Relaxed point defects in Cs11TlBi4O12 (R3)

Each is one defect in a periodic cell, named by the atoms that it adds and removes. Nearby atoms may have rearranged, and its site needn't be the most stable one. Unless it was free, the lattice is the bulk crystal's, which may come from another functional.

One Tl vacancy (Bi16Cs44O48Tl3, charge -1), relaxed in r2SCAN:
111
Lattice="13.0133 -7.5132 5.4123 -13.0133 -7.5132 5.4123 0 -15.0265 -5.4123" pbc="T T T"
Cs -0.004 -15.024 -5.026
Cs -6.522 -18.783 -2.389
Cs 6.517 -18.793 -2.39
Cs 0.006 -7.493 -2.391
O -1.403 -16.181 -2.307
O 1.703 -15.662 -2.307
O -0.299 -13.232 -2.306
Bi -3.255 -20.528 -1.329
Bi 6.396 -15.093 -1.33
Bi 0.001 -15.025 -1.31
Bi -3.14 -9.452 -1.333
O 1.708 -19.934 -0.324
O -5.109 -14.045 -0.323
O 3.403 -11.09 -0.327
Cs 3.241 -17.263 -0.106
Cs -3.559 -16.711 -0.105
Cs 0.32 -11.102 -0.106
O -8.195 -20.062 0.005
O 4.844 -20.045 -0.022
O -4.607 -19.596 -0.018
O 8.456 -19.606 0.006
O -6.765 -16.711 -0.019
O 6.264 -16.728 -0.017
O -1.653 -8.753 -0.021
O 1.92 -8.323 -0.021
O -0.262 -5.407 0.006
Cs -0.007 -22.446 0.356
Cs -6.423 -11.307 0.359
Cs 6.43 -11.321 0.358
Tl 6.509 -18.79 1.249
Tl 0.006 -7.508 1.248
Cs 3.484 -24.267 1.262
Tl -6.513 -18.781 1.25
Cs -9.744 -13.421 1.269
Cs 6.259 -7.391 1.264
Cs -0.197 -18.525 1.383
Cs 3.13 -13.447 1.382
Cs -2.932 -13.104 1.382
Cs -3.362 -21.099 2.537
Cs 2.95 -20.381 2.548
Cs -6.112 -14.904 2.549
Cs 6.941 -14.902 2.538
Cs 3.165 -9.794 2.548
Cs -3.576 -9.076 2.537
O -5.456 -23.483 2.618
O 7.566 -23.466 2.624
Cs 9.656 -21.068 2.57
Cs -10.059 -20.367 2.568
O -11.093 -17.352 2.62
O 10.057 -15.521 2.615
O -4.594 -6.064 2.615
O 3.533 -4.253 2.62
Cs 0.406 -3.642 2.57
O 1.969 -17.344 2.692
O -2.991 -15.571 2.692
O 1.03 -12.165 2.695
O -1.409 -23.68 3.1
O 1.704 -23.153 3.113
O -0.305 -20.718 3.144
O -7.885 -12.44 3.119
O 5.078 -12.445 3.145
O -4.774 -11.918 3.143
O 8.193 -11.925 3.102
O -6.782 -9.48 3.103
O 6.182 -9.49 3.12
Cs -0.002 -15.024 3.823
Bi -3.416 -17.154 3.975
Bi 3.551 -16.921 3.977
Bi -0.132 -11 3.969
Bi -3.234 -28.065 4.091
Bi 6.415 -22.582 4.093
Bi -0.005 -22.528 4.103
Bi -9.753 -16.801 4.091
Bi -6.487 -11.271 4.106
Bi 6.496 -11.284 4.107
Bi 12.906 -11.301 4.091
Bi -9.673 -5.713 4.088
Bi 3.335 -5.69 4.089
O 3.615 -18.723 5.019
O -5.009 -16.31 5.019
O 1.394 -10.043 5.016
O 1.687 -27.536 5.091
O -5.146 -21.55 5.07
O 8.228 -16.214 5.071
O -11.673 -10.228 5.099
O -3.081 -7.306 5.068
O 9.982 -7.316 5.096
Cs 3.235 -24.801 5.26
Cs -3.562 -24.22 5.272
Cs 0.435 -18.501 5.322
Cs -3.229 -13.665 5.321
Cs 9.747 -13.512 5.27
Cs -10.08 -12.937 5.265
Cs 2.793 -12.912 5.32
Cs -6.179 -7.343 5.272
Cs 6.846 -7.341 5.265
O -1.963 -16.837 5.396
O 2.546 -15.821 5.395
O -0.595 -12.411 5.392
Cs -3.008 -20.469 6.625
Cs 6.224 -14.904 6.624
Cs -3.216 -9.701 6.624
Cs -0.218 -26.161 6.668
Cs 9.752 -9.653 6.674
Cs -9.532 -9.262 6.671
Cs 3.19 -17.304 7.897
Cs -3.572 -16.648 7.897
Cs 0.382 -11.125 7.892
O 1.09 -19.702 8.079
O -4.603 -13.623 8.075
O 3.519 -11.748 8.072
